Relaxed structures from a DFT study of these cases:
- an O vacancy with added H near the interface of amorphous Al2O3 on amorphous SiO2
- an O vacancy near the interface of amorphous Al2O3 on amorphous SiO2

They can include metastable forms and reference structures, such as a clean host or a free molecule. Learned potentials proposed many of the starting structures, and made any amorphous part.

A periodic cell (Al52HO147Si35, charge +3), relaxed in r2SCAN:
235
Lattice="11 0 0 0 11 0 0 0 24.3453" pbc="T T T"
Al 2.459 8.297 0.013
Al 5.393 0.979 0.095
Al 2.564 2.912 0.109
O 2.938 6.294 0.135
Si 7.235 7.394 0.204
O 4.261 8.638 0.307
O 1.145 1.942 0.45
Si 9.034 5.142 0.418
O 4.099 2.128 0.522
Al 6.118 4.763 0.497
O 2.433 10.197 0.662
Al 0.972 0.183 0.756
Al 10.622 2.807 0.891
O 7.775 4.337 1.142
O 6.163 6.498 1.1
Al 9.982 7.719 1.183
O 8.219 8.264 1.228
O 9.562 1.547 1.289
Al 3.939 9.928 1.588
O 5.205 0.149 1.705
O 9.673 6.011 1.692
O 1.894 7.872 1.661
O 2.702 3.793 1.75
Al 2.469 6.197 1.877
O 5.538 4.051 1.99
Al 4.232 2.956 2.149
O 0.013 3.601 2.451
O 0.712 10.817 2.519
Al 8.566 1.266 2.615
O 10.593 8.501 2.581
Al 7.535 9.091 2.745
Al 5.494 6.758 2.791
Al 1.391 9.135 2.816
O 7.57 10.829 2.78
Al 7.191 4.076 2.941
O 5.948 8.425 2.865
O 7.142 2.25 3.138
Al 10.352 5.138 3.097
O 3.773 6.403 3.094
Al 5.968 0.826 3.207
Al 1.614 3.666 3.217
O 1.36 5.561 3.2
O 3.196 9.731 3.189
O 4.474 1.962 3.598
O 8.787 4.359 3.768
O 6.392 5.572 3.825
Al 0.379 0.839 3.887
O 1.679 1.989 3.945
O 9.643 1.297 4.07
O 8.511 8.575 4.167
Al 10.316 8.008 4.286
O 2.889 4.002 4.439
O 10.155 6.282 4.435
O 1.088 8.521 4.477
Al 2.897 5.756 4.627
O 5.609 10.724 4.607
Al 3.936 10.103 4.736
Al 3.238 2.278 4.956
Al 9.066 5.18 5.413
O 0.369 10.888 5.45
Al 9.438 2.346 5.484
O 10.839 3.38 5.526
O 3.11 0.474 5.594
Al 6.101 5.93 5.568
Al 7.695 8.116 5.649
O 4.294 5.767 5.727
O 5.968 7.78 5.735
O 3.542 8.733 5.81
O 7.879 6.38 5.965
Al 1.852 8.297 6.016
O 8.389 3.597 6.183
O 1.872 6.56 6.211
O 10.14 8.475 6.193
Al 6.412 10.947 6.156
Al 9.88 10.339 6.323
O 6.657 1.56 6.487
O 7.986 9.881 6.517
Al 1.719 0.142 6.584
O 3.549 2.921 6.71
O 9.585 1.093 6.808
O 6.018 4.562 6.855
O 10.107 5.552 6.922
Al 6.965 3.116 7.049
Al 4.823 8.252 7.03
Al 10.941 4.052 7.097
Al 4.272 4.591 7.12
O 5.432 10 7.18
O 1.56 9.537 7.433
Al 10.104 7.182 7.498
O 1.288 1.418 7.729
O 1.552 4.258 7.68
Al 1.9 5.973 7.963
Al 2.515 2.826 8.232
O 3.679 5.972 8.237
Al 10.56 1.392 8.318
Al 8.216 9.609 8.339
O 10.087 3.13 8.429
O 6.071 7.827 8.419
O 8.738 7.952 8.352
O 9.929 10.354 8.354
O 0.53 7.056 8.56
O 3.848 8.829 8.67
O 7.125 3.092 8.873
Al 5.396 9.699 8.9
H 10.472 9.756 8.889
O 4.167 3.69 9.026
Al 7.442 6.912 9.04
O 8.372 5.483 9.143
Al 2.269 9.351 9.107
Al 8.706 3.854 9.271
O 7.054 10.139 9.467
O 4.9 0.268 9.694
O 1.87 2.74 9.922
Al 5.722 3.553 9.887
O 1.889 5.473 9.916
Al 3.786 5.386 10
O 2.236 10.849 10.038
O 10.733 1.164 10.192
Al 0.621 6.819 10.419
Al 6.498 0.585 10.539
O 5.644 5.213 10.488
O 1.836 8.17 10.474
O 8.155 1.083 10.569
O 7.36 7.348 10.795
Al 1.521 1.303 10.872
O 10.114 7.638 10.882
O 9.283 3.386 11.009
Si 9.481 1.649 11.148
Al 1.579 4.08 11.133
O 4.04 6.86 11.129
Al 3.888 10.863 11.104
O 5.909 2.45 11.267
Al 5.81 6.684 11.541
O 3.245 4.163 11.726
Si 8.783 7.35 11.721
Si 2.971 7.987 11.685
O 3.768 9.316 11.827
O 0.762 5.549 12.007
O 5.672 10.924 11.954
O 2.909 0.962 12.097
O 0.885 2.616 12.206
O 8.902 5.817 12.205
Si 8.953 4.283 12.473
O 9.766 1.352 12.692
Si 6.207 2.899 12.861
O 7.507 3.81 12.875
O 2.165 7.49 12.976
O 8.452 8.292 12.979
O 6.008 7.358 13.1
Si 3.471 3.948 13.344
Si 10.782 2.405 13.451
O 10.051 3.841 13.537
O 5.087 3.905 13.454
Si 1.403 6.129 13.45
Si 5.851 0.086 13.567
O 6.524 1.567 13.71
Si 3.03 0.984 13.758
Si 7.08 8.273 13.908
O 2.545 5.1 14.005
O 2.999 2.57 14.061
O 6.661 9.841 14.117
O 4.373 0.227 14.192
O 1.805 0.182 14.397
O 0.273 6.442 14.52
O 0.056 1.898 14.921
O 7.344 7.697 15.369
Si 0.878 0.68 15.654
Si 10.83 6.545 16.099
O 10.977 10.495 16.2
O 9.632 5.496 16.383
O 10.302 8.04 16.409
O 1.794 1.29 16.797
Si 6.912 7.845 16.935
O 1.118 6.198 16.989
O 5.391 7.326 17.093
Si 10.621 9.349 17.31
O 7.081 9.428 17.356
O 1.672 3.722 17.599
O 8.195 1.152 17.673
O 7.731 6.717 17.746
Si 8.799 5.509 17.794
O 3.209 8.334 17.847
O 8.202 3.989 17.972
O 3.414 5.696 18.03
Si 1.851 2.218 18.122
Si 1.857 5.254 18.074
Si 4.218 7.106 18.164
O 9.411 9.884 18.21
Si 7.959 10.57 18.176
O 0.756 8.984 18.372
Si 8.025 2.505 18.638
O 3.289 2.017 18.833
O 9.808 6.035 18.945
Si 2.245 9.01 18.947
O 0.729 1.721 19.203
O 2.654 10.531 19.182
O 6.532 2.282 19.255
O 1.2 5.355 19.559
O 7.267 10.761 19.634
O 4.728 7.189 19.719
Si 3.333 0.793 19.904
O 9.064 2.439 19.9
Si 6.329 0.968 20.203
Si 10.765 5.761 20.222
O 4.825 0.433 20.269
O 2.411 8.148 20.31
Si 0.789 1.345 20.805
Si 3.737 7.491 20.977
O 9.899 4.694 21.065
O 2.376 1.191 21.171
O 10.983 0.025 21.25
Si 9.627 3.145 21.26
O 0.054 6.894 21.304
O 0.074 2.519 21.649
O 6.641 1.377 21.707
O 3.426 6.172 21.854
O 4.441 8.555 21.977
O 9.913 8.948 22.236
O 8.574 2.918 22.474
Si 0.072 7.858 22.586
Si 10.137 10.509 22.552
O 8.739 0.293 22.749
Si 7.756 1.564 22.841
O 1.573 8.371 22.902
O 2.564 4.033 23.192
Si 3.51 5.329 23.223
Si 5.131 9.108 23.296
O 5.154 10.684 23.353
O 5.038 4.873 23.544
O 6.575 8.377 23.5
O 8.133 6.204 23.872
O 10.613 7.243 24.026
O 10.897 10.551 23.966
O 6.921 1.75 24.221
O 10.148 4.157 24.246

A periodic cell (Al52HO147Si35, charge +1), relaxed in r2SCAN:
235
Lattice="11 0 0 0 11 0 0 0 24.3453" pbc="T T T"
Al 2.401 8.389 0.029
Al 5.364 0.998 0.124
Al 2.517 2.912 0.133
O 2.888 6.339 0.184
Si 7.144 7.415 0.233
O 4.206 8.693 0.347
O 1.068 1.952 0.367
Si 8.92 5.152 0.404
O 4.089 2.162 0.508
Al 6.021 4.814 0.573
O 2.391 10.282 0.588
Al 0.893 0.211 0.74
Al 10.538 2.809 0.835
O 7.672 4.347 1.139
O 9.464 1.536 1.172
O 6.087 6.543 1.17
Al 9.869 7.758 1.213
O 8.11 8.308 1.235
O 9.564 6.036 1.645
Al 3.847 10.005 1.591
O 5.15 0.186 1.734
O 1.88 7.984 1.686
O 2.654 3.715 1.764
Al 2.401 6.303 1.92
O 5.456 4.112 2.073
Al 4.188 2.955 2.172
O 10.936 3.547 2.394
O 0.635 10.858 2.494
Al 8.522 1.269 2.553
O 10.534 8.526 2.587
Al 7.432 9.096 2.807
O 7.51 10.839 2.775
Al 5.455 6.775 2.901
Al 1.273 9.184 2.854
Al 7.149 4.11 2.99
Al 10.337 5.147 2.992
O 1.213 5.54 2.97
O 5.826 8.462 2.961
O 7.103 2.272 3.105
Al 5.944 0.86 3.247
Al 1.533 3.684 3.193
O 3.709 6.434 3.17
O 3.083 9.862 3.168
O 4.432 1.99 3.625
O 8.776 4.375 3.7
Al 0.334 0.869 3.901
O 1.666 1.996 3.902
O 6.383 5.614 3.93
O 9.617 1.36 3.958
O 8.412 8.406 4.077
O 10.174 6.275 4.325
Al 10.212 8.001 4.314
O 2.785 4.065 4.434
O 0.987 8.562 4.508
Al 3.881 10.29 4.662
O 5.566 10.837 4.684
Al 3.045 5.756 4.753
Al 3.178 2.34 4.979
Al 9.139 5.207 5.344
Al 9.421 2.403 5.376
O 10.88 3.359 5.388
O 0.261 10.897 5.447
O 3.021 0.535 5.596
O 3.582 8.823 5.625
O 4.413 5.715 5.821
Al 6.228 5.95 5.753
Al 7.887 8.228 5.769
O 8.008 6.406 6.006
Al 1.895 8.339 5.951
O 8.387 3.662 6.075
O 2.007 6.599 6.109
O 7.987 10.051 6.104
Al 6.516 0.041 6.218
O 6.113 7.746 6.154
O 9.838 8.353 6.201
Al 9.706 10.436 6.421
Al 1.615 0.153 6.565
O 6.553 1.669 6.644
O 9.513 1.253 6.712
O 3.548 2.967 6.686
O 10.306 5.511 6.735
Al 4.753 8.549 6.896
Al 0.004 3.961 6.997
O 6.11 4.613 7.047
Al 7.114 3.177 7.149
Al 4.343 4.564 7.26
O 1.7 9.518 7.344
O 5.661 10 7.301
Al 9.832 6.965 7.601
O 1.294 1.46 7.686
O 1.566 4.251 7.675
Al 1.848 5.969 7.813
Al 2.53 2.817 8.229
O 10.139 10.504 8.174
Al 10.533 1.342 8.275
O 3.541 5.885 8.347
O 10.156 3.134 8.351
O 0.476 6.983 8.46
O 4.016 8.759 8.533
O 8.826 8.176 8.623
O 8.706 5.742 8.724
O 7.388 3.286 8.969
O 4.258 3.625 8.984
Al 2.435 9.378 8.999
Al 5.72 9.607 9.028
Al 8.995 4.095 9.276
Al 8.987 9.783 9.288
Al 7.771 7.034 9.435
O 7.351 10.448 9.453
O 6.246 7.944 9.659
O 5.02 0.086 9.757
Al 5.843 3.668 9.815
O 1.935 2.731 9.925
O 2.409 10.837 9.993
O 10.827 1.049 10.137
Al 3.706 5.334 10.132
O 1.736 5.455 10.199
Al 0.674 6.888 10.238
O 1.893 8.216 10.297
O 5.611 5.287 10.419
Al 6.56 0.648 10.574
Al 1.599 1.246 10.796
O 9.734 4.161 10.851
Si 9.771 0.164 11.097
O 5.933 2.411 11.106
O 3.999 6.87 11.132
O 8.287 1.106 11.209
O 7.782 6.704 11.158
Al 5.855 6.964 11.238
O 10.3 7.326 11.176
Al 3.974 10.787 11.15
Al 1.505 3.951 11.266
Si 2.902 7.961 11.629
O 3.298 4.148 11.699
O 3.637 9.303 11.951
O 5.748 10.92 11.995
O 3.09 0.986 12.09
H 8.285 1.581 12.061
O 0.935 2.327 12.163
Si 9.057 7.04 12.159
O 7.551 3.996 12.252
Si 9.155 4.251 12.356
O 10.309 0.423 12.616
Si 6.365 3.014 12.626
O 0.845 4.884 12.623
O 1.913 7.321 12.713
O 6.028 7.79 12.786
O 9.286 5.702 13.041
O 8.595 8.258 13.115
Si 10.786 1.88 13.241
O 9.619 2.979 13.224
Si 3.637 4.039 13.305
O 5.251 3.89 13.368
Si 6.062 0.256 13.548
O 6.846 1.711 13.482
Si 1.561 5.96 13.565
Si 3.216 1.113 13.731
Si 7.099 8.426 13.803
O 3.058 2.697 14.023
O 3.002 5.322 14.058
O 6.919 10.041 14.118
O 4.644 0.549 14.247
O 2.111 0.202 14.455
O 0.593 6.428 14.741
O 0.084 1.671 14.796
O 7.075 7.736 15.255
Si 1.023 0.616 15.594
O 0.223 10.354 16.145
Si 10.939 6.531 16.204
O 9.766 5.435 16.438
O 10.292 7.997 16.444
O 1.771 1.349 16.79
Si 6.865 7.853 16.856
O 5.383 7.311 17.204
O 1.129 6.296 17.253
Si 10.663 9.334 17.273
O 7.086 9.43 17.296
O 8.14 1.195 17.606
O 1.705 3.765 17.646
O 7.778 6.732 17.578
Si 8.823 5.522 17.768
O 3.197 8.346 17.907
O 8.175 4.02 17.965
Si 1.848 2.241 18.117
O 9.434 9.99 18.065
Si 7.951 10.599 18.086
Si 1.857 5.258 18.235
O 3.414 5.708 18.244
Si 4.211 7.131 18.273
O 0.702 8.968 18.436
Si 7.995 2.525 18.602
O 3.286 2 18.821
O 9.752 6.07 18.983
Si 2.195 8.998 18.988
O 0.729 1.747 19.202
O 6.508 2.291 19.238
O 2.594 10.521 19.244
O 7.269 10.77 19.557
O 1.12 5.244 19.687
O 4.724 7.274 19.821
Si 3.315 0.791 19.905
O 9.043 2.429 19.859
O 4.816 0.405 20.219
Si 6.319 0.954 20.159
Si 10.679 5.739 20.273
O 2.341 8.111 20.337
Si 0.789 1.401 20.806
Si 3.676 7.52 21.044
O 9.736 4.703 21.07
O 2.378 1.241 21.174
Si 9.573 3.136 21.235
O 10.977 0.093 21.269
O 0.004 6.838 21.375
O 0.059 2.595 21.606
O 6.618 1.336 21.67
O 3.388 6.191 21.904
O 4.314 8.625 22.035
O 9.916 8.968 22.132
O 8.545 2.857 22.447
Si 10.112 10.511 22.529
Si 0.023 7.872 22.601
O 8.688 0.242 22.718
Si 7.716 1.519 22.824
O 1.532 8.364 22.908
O 2.504 4.065 23.236
Si 3.444 5.362 23.287
Si 5.064 9.145 23.334
O 5.126 10.717 23.367
O 6.483 8.367 23.496
O 4.974 4.908 23.597
O 8.019 6.226 23.871
O 10.513 7.344 24.045
O 10.843 10.516 23.954
O 6.894 1.728 24.198
O 10.031 4.175 24.212

A periodic cell (Al52HO147Si35, charge +1), relaxed in r2SCAN:
235
Lattice="11 0 0 0 11 0 0 0 24.3453" pbc="T T T"
Al 2.39 8.38 0.026
Al 5.353 0.993 0.107
Al 2.498 2.899 0.129
O 2.88 6.334 0.184
Si 7.132 7.405 0.237
O 4.194 8.693 0.349
O 1.049 1.94 0.371
Si 8.909 5.141 0.407
O 4.073 2.148 0.499
Al 6.011 4.804 0.572
O 2.371 10.279 0.584
Al 0.869 0.2 0.745
Al 10.522 2.795 0.848
O 7.661 4.336 1.141
O 9.457 1.518 1.196
O 6.073 6.535 1.175
Al 9.86 7.747 1.21
O 8.1 8.296 1.24
O 9.551 6.027 1.647
Al 3.825 10.008 1.581
O 5.139 0.178 1.72
O 1.873 7.979 1.686
O 2.642 3.698 1.763
Al 2.392 6.297 1.92
O 5.447 4.092 2.067
Al 4.176 2.94 2.162
O 10.922 3.529 2.408
O 0.621 10.844 2.502
Al 8.517 1.252 2.579
O 10.526 8.502 2.591
Al 7.43 9.075 2.816
O 7.498 10.821 2.785
Al 5.441 6.762 2.906
Al 1.26 9.171 2.857
Al 7.14 4.096 2.988
Al 10.323 5.135 2.99
O 1.199 5.528 2.955
O 5.825 8.445 2.987
O 7.093 2.256 3.115
Al 5.93 0.852 3.222
Al 1.525 3.675 3.19
O 3.695 6.422 3.176
O 3.074 9.859 3.165
O 4.418 1.984 3.622
O 8.762 4.371 3.695
Al 0.327 0.852 3.912
O 1.654 1.987 3.906
O 6.362 5.591 3.926
O 9.604 1.33 3.989
O 8.411 8.378 4.084
O 10.182 6.241 4.344
Al 10.209 7.967 4.317
O 2.764 4.059 4.446
O 0.977 8.542 4.51
Al 3.867 10.274 4.663
O 5.551 10.851 4.672
Al 3.034 5.748 4.766
Al 3.161 2.331 4.983
Al 9.428 2.339 5.433
O 10.869 3.312 5.431
Al 9.136 5.155 5.35
O 0.261 10.878 5.458
O 3.014 0.522 5.597
O 3.571 8.791 5.606
Al 6.225 5.911 5.746
O 4.403 5.717 5.832
Al 7.891 8.183 5.777
O 8.001 6.359 5.996
Al 1.882 8.321 5.955
O 8.353 3.592 6.06
O 1.995 6.584 6.127
O 7.983 10.012 6.116
O 6.119 7.707 6.18
O 9.836 8.319 6.21
Al 6.501 10.99 6.181
Al 9.721 10.377 6.446
Al 1.613 0.143 6.577
O 3.553 2.948 6.694
O 9.509 1.192 6.768
O 10.288 5.47 6.753
O 6.644 1.529 6.878
Al 4.728 8.49 6.88
Al 0.009 3.935 7.031
O 6.096 4.548 7.003
Al 7.116 3.135 7.191
Al 4.339 4.551 7.268
O 1.721 9.503 7.346
O 5.597 9.976 7.252
Al 9.835 6.924 7.627
O 1.303 1.457 7.693
O 1.577 4.239 7.69
Al 1.853 5.957 7.845
O 10.228 10.447 8.178
Al 10.555 1.317 8.312
Al 2.539 2.805 8.251
O 3.556 5.896 8.347
H 7.445 0.166 8.412
O 10.143 3.113 8.37
O 0.475 6.968 8.474
O 4.018 8.743 8.544
O 8.86 8.155 8.642
O 8.7 5.728 8.747
O 7.37 3.323 8.993
O 4.269 3.637 8.992
Al 2.438 9.384 9.009
Al 5.667 9.596 8.983
O 7.43 10.482 9.114
Al 8.998 4.076 9.324
Al 9.152 9.723 9.355
Al 7.782 7.037 9.457
O 6.294 8.035 9.696
O 5.136 0.099 9.771
Al 5.844 3.713 9.85
O 1.944 2.725 9.943
O 2.473 10.865 9.967
O 10.842 1.03 10.14
Al 3.711 5.362 10.143
O 1.754 5.463 10.189
Al 0.679 6.887 10.258
O 1.891 8.232 10.306
O 5.626 5.352 10.393
Al 6.582 0.801 10.659
Al 1.587 1.237 10.817
O 8.256 1.221 10.909
O 9.775 4.196 10.877
Si 9.608 0.325 11.082
O 4.007 6.899 11.136
Al 4.02 10.822 11.147
O 5.892 2.481 11.157
O 7.782 6.738 11.179
O 10.298 7.375 11.166
Al 1.519 3.947 11.281
Al 5.864 7.008 11.263
Si 2.913 7.992 11.636
O 3.324 4.172 11.697
O 3.67 9.329 11.92
O 5.787 10.959 12.014
O 3.097 0.995 12.083
O 0.916 2.323 12.181
Si 9.065 7.089 12.17
O 7.58 4.045 12.258
Si 9.182 4.295 12.382
O 10.159 0.512 12.604
O 0.879 4.928 12.606
Si 6.422 3.045 12.667
O 1.936 7.362 12.733
O 6.028 7.83 12.806
O 9.311 5.761 13.046
O 8.595 8.304 13.123
Si 10.725 1.911 13.252
O 9.688 3.121 13.335
Si 3.68 4.065 13.305
O 5.292 3.943 13.381
O 6.843 1.748 13.542
Si 6.084 0.296 13.579
Si 1.591 5.984 13.571
Si 3.223 1.131 13.727
Si 7.104 8.46 13.823
O 3.09 2.719 14.008
O 3.032 5.345 14.055
O 4.641 0.549 14.246
O 6.916 10.066 14.156
O 2.115 0.219 14.442
O 0.052 1.631 14.796
O 0.619 6.433 14.75
O 7.084 7.743 15.262
Si 1.017 0.604 15.581
O 0.255 10.32 16.138
Si 10.946 6.521 16.205
O 9.773 5.423 16.433
O 10.288 7.982 16.449
O 1.756 1.343 16.781
Si 6.869 7.845 16.862
O 5.387 7.3 17.209
O 1.129 6.286 17.264
Si 10.669 9.321 17.269
O 7.087 9.42 17.313
O 8.139 1.189 17.604
O 7.782 6.721 17.578
O 1.696 3.753 17.654
Si 8.827 5.51 17.76
O 3.195 8.327 17.908
O 8.175 4.011 17.957
Si 1.837 2.225 18.111
O 9.443 9.993 18.053
Si 7.956 10.594 18.087
Si 1.858 5.245 18.241
O 3.416 5.691 18.246
Si 4.213 7.114 18.272
O 0.696 8.95 18.442
Si 7.993 2.519 18.596
O 3.278 1.983 18.813
O 9.754 6.049 18.981
Si 2.192 8.981 18.987
O 0.723 1.725 19.202
O 6.506 2.286 19.233
O 2.594 10.503 19.243
O 7.279 10.769 19.561
O 1.125 5.235 19.695
O 4.722 7.258 19.823
Si 3.313 0.777 19.898
O 9.04 2.426 19.856
O 4.816 0.394 20.209
Si 6.317 0.949 20.152
Si 10.68 5.728 20.272
O 2.337 8.097 20.338
Si 0.787 1.383 20.805
Si 3.671 7.504 21.042
O 9.743 4.694 21.078
O 2.377 1.225 21.17
Si 9.573 3.127 21.232
O 10.977 0.077 21.281
O 10.996 6.835 21.369
O 0.056 2.579 21.604
O 6.606 1.336 21.666
O 3.378 6.177 21.904
O 4.305 8.607 22.039
O 9.898 8.957 22.138
O 8.543 2.85 22.445
Si 10.099 10.499 22.533
Si 0.009 7.862 22.598
O 8.676 0.236 22.715
Si 7.707 1.515 22.817
O 1.516 8.359 22.91
O 2.488 4.059 23.24
Si 3.432 5.352 23.287
Si 5.054 9.136 23.333
O 5.115 10.709 23.356
O 6.473 8.36 23.503
O 4.961 4.896 23.599
O 8.005 6.214 23.875
O 10.502 7.326 24.042
O 10.816 10.499 23.967
O 6.884 1.724 24.192
O 10.021 4.161 24.223

A periodic cell (Al52HO147Si35, charge +3), relaxed in HSE06:
235
Lattice="11 0 0 0 11 0 0 0 24.3453" pbc="T T T"
Al 2.256 8.336 0.028
O 10.626 9.957 0.038
Al 5.513 1.097 0.142
Al 2.653 2.915 0.122
Si 7.091 7.639 0.234
O 1.155 1.998 0.305
Si 9.149 5.539 0.3
O 2.872 6.425 0.281
O 4.007 8.782 0.288
O 4.225 2.211 0.56
Al 6.307 5.116 0.595
Al 10.691 3.015 0.719
O 2.116 10.323 0.734
Al 0.52 0.353 0.87
Al 10.018 8.138 0.93
O 8.187 8.525 1.015
O 9.865 1.484 1.059
O 7.937 4.644 1.271
O 6.115 6.864 1.332
Al 3.825 10.336 1.284
O 9.788 6.327 1.619
O 5.32 0.218 1.707
O 2.789 3.8 1.704
O 1.579 8.013 1.661
O 5.671 4.21 2.002
Al 2.514 6.504 2.025
Al 4.351 3.117 2.187
O 0.097 3.842 2.252
Al 8.685 1.344 2.351
O 0.648 0 2.632
O 10.011 8.787 2.562
Al 1.611 9.504 2.681
O 7.729 10.912 2.685
Al 8.225 9.227 2.797
Al 7.287 4.177 2.94
O 7.29 2.329 3.047
Al 10.431 5.37 2.959
O 3.332 9.99 2.988
Al 1.7 3.835 3.093
Al 5.733 6.89 3.089
Al 6.088 0.883 3.217
O 1.412 5.703 3.191
O 3.892 6.707 3.207
O 4.564 2.046 3.59
O 6.862 8.245 3.571
O 9.783 1.689 3.672
O 8.99 4.34 3.808
O 1.671 2.244 3.942
Al 0.385 1.092 3.976
O 6.486 5.54 4.02
O 10.014 6.522 4.236
O 1.107 8.75 4.205
O 3.043 4.155 4.263
Al 10.397 8.225 4.273
O 8.911 9.274 4.61
Al 3.906 10.395 4.612
Al 3.039 5.87 4.691
O 5.668 10.837 4.661
Al 3.244 2.465 4.951
Al 9.148 2.692 4.992
Al 8.945 5.475 5.303
Al 7.378 8.371 5.368
O 0.228 0.135 5.512
O 3.022 0.655 5.498
O 3.352 8.987 5.547
O 4.336 5.686 5.828
Al 6.107 5.981 5.819
O 10.697 2.921 5.888
O 7.87 6.721 5.912
Al 1.572 8.463 5.905
Al 9.497 10.461 5.93
O 8.898 1.177 6.013
O 8.209 3.848 6.019
O 1.969 6.699 6.028
O 5.771 7.783 5.982
O 10.671 8.393 6.175
Al 6.375 0.136 6.33
Al 1.692 0.231 6.59
O 7.779 9.858 6.58
O 6.276 1.78 6.674
O 3.373 3.084 6.688
O 10.145 5.619 6.653
Al 4.48 8.608 6.817
Al 6.991 3.245 7.139
O 6.049 4.723 7.128
Al 10.325 1.55 7.19
Al 10.708 4.082 7.185
Al 4.282 4.565 7.288
O 5.389 10.053 7.253
Al 10.163 7.219 7.414
O 1.706 9.649 7.391
O 1.192 1.521 7.636
Al 1.878 5.996 7.696
O 1.323 4.327 7.761
O 9.879 10.82 7.84
Al 2.331 2.877 8.251
O 9.861 2.945 8.3
O 3.498 5.866 8.316
Al 8.507 9.791 8.278
O 0.597 6.992 8.44
O 8.917 8.065 8.381
O 3.919 8.661 8.517
O 7.15 3.198 8.948
O 4.109 3.612 9.014
O 8.752 5.448 9.017
Al 2.403 9.394 9.033
Al 5.592 9.44 8.966
Al 7.87 6.928 9.301
O 7.237 10.185 9.343
Al 8.76 3.781 9.399
O 6.246 7.752 9.42
H 10.639 0.38 9.501
O 4.994 10.953 9.755
Al 5.672 3.561 9.891
O 1.806 2.676 9.996
O 2.408 10.83 10.039
Al 3.692 5.351 10.111
Al 0.734 6.88 10.236
O 1.774 5.429 10.258
O 1.901 8.228 10.332
O 10.821 0.808 10.362
O 5.562 5.209 10.438
Al 6.577 0.494 10.48
O 8.191 1.168 10.477
Al 1.647 1.177 10.936
O 7.779 6.798 11.048
O 10.309 7.399 11.043
O 9.553 3.274 11.061
O 4.018 6.89 11.058
Al 5.889 6.91 11.125
Si 9.535 1.514 11.167
O 5.89 2.366 11.191
Al 4.013 10.736 11.202
Al 1.618 3.921 11.306
Si 2.924 7.935 11.645
O 3.35 4.061 11.758
Si 9.07 7.075 12.009
O 3.629 9.276 12.015
O 5.813 10.842 11.964
O 3.11 0.944 12.131
O 0.859 2.171 12.302
O 7.58 3.892 12.496
Si 9.151 4.119 12.586
O 0.878 4.803 12.602
O 9.667 1.026 12.678
Si 6.362 2.878 12.71
O 9.398 5.659 12.697
O 1.946 7.231 12.697
O 6.036 7.705 12.695
O 8.605 8.143 13.113
Si 3.666 3.952 13.374
Si 6.104 0.141 13.537
O 6.864 1.585 13.535
Si 10.728 1.974 13.5
O 5.265 3.773 13.466
Si 1.579 5.883 13.558
O 9.906 3.337 13.736
Si 3.248 1.035 13.783
Si 7.084 8.299 13.755
O 3.061 2.612 14.082
O 2.995 5.236 14.092
O 6.909 9.898 14.107
O 4.673 0.432 14.22
O 2.161 0.113 14.506
O 0.554 6.346 14.684
O 0.037 1.401 14.936
O 7.012 7.57 15.189
Si 1.065 0.385 15.666
O 0.348 10.04 16.109
Si 10.933 6.317 16.164
O 9.732 5.235 16.321
O 10.31 7.759 16.542
Si 6.835 7.674 16.792
O 1.719 1.092 16.927
O 1.155 5.973 17.139
O 5.349 7.198 17.199
Si 10.698 9.133 17.279
O 7.11 9.235 17.251
O 7.725 6.508 17.473
O 8.072 1.016 17.576
Si 8.765 5.296 17.633
O 1.713 3.506 17.805
O 8.108 3.807 17.861
O 3.141 8.18 17.943
O 9.464 9.875 17.97
Si 7.958 10.409 18.024
Si 1.873 1.978 18.247
Si 1.898 5.052 18.213
O 3.439 5.547 18.238
Si 4.194 6.991 18.273
O 0.688 8.865 18.514
Si 8.021 2.341 18.568
O 3.355 1.78 18.868
O 9.712 5.794 18.852
Si 2.185 8.857 19.044
O 0.837 1.42 19.401
O 6.642 2.097 19.415
O 2.669 10.335 19.398
O 7.334 10.534 19.526
O 9.199 2.313 19.715
O 1.156 5.193 19.653
O 4.715 7.182 19.825
Si 3.417 0.621 19.991
Si 10.666 5.594 20.123
Si 6.438 0.697 20.214
O 4.915 0.232 20.297
O 2.309 7.968 20.394
Si 0.951 1.194 21.022
O 9.877 4.546 21.038
Si 3.708 7.507 21.047
Si 9.651 2.984 21.123
O 10.829 6.835 21.118
O 2.56 1.142 21.299
O 0.061 2.377 21.655
O 6.788 0.857 21.774
O 0.374 10.895 21.83
O 4.257 8.761 21.946
O 3.49 6.292 22.058
O 9.799 8.887 22.168
O 8.515 2.771 22.256
Si 10.825 7.656 22.456
Si 7.864 1.421 22.812
Si 10.209 10.298 22.78
O 8.993 0.296 22.934
O 1.254 8.151 23.009
O 2.653 4.124 23.282
Si 4.902 9.251 23.299
Si 3.545 5.444 23.417
O 6.344 8.556 23.52
O 4.798 10.824 23.569
O 5.072 5.1 23.775
O 10.124 7.005 23.82
O 7.747 6.27 23.934
O 10.02 4.308 24.126
O 7.097 1.669 24.215
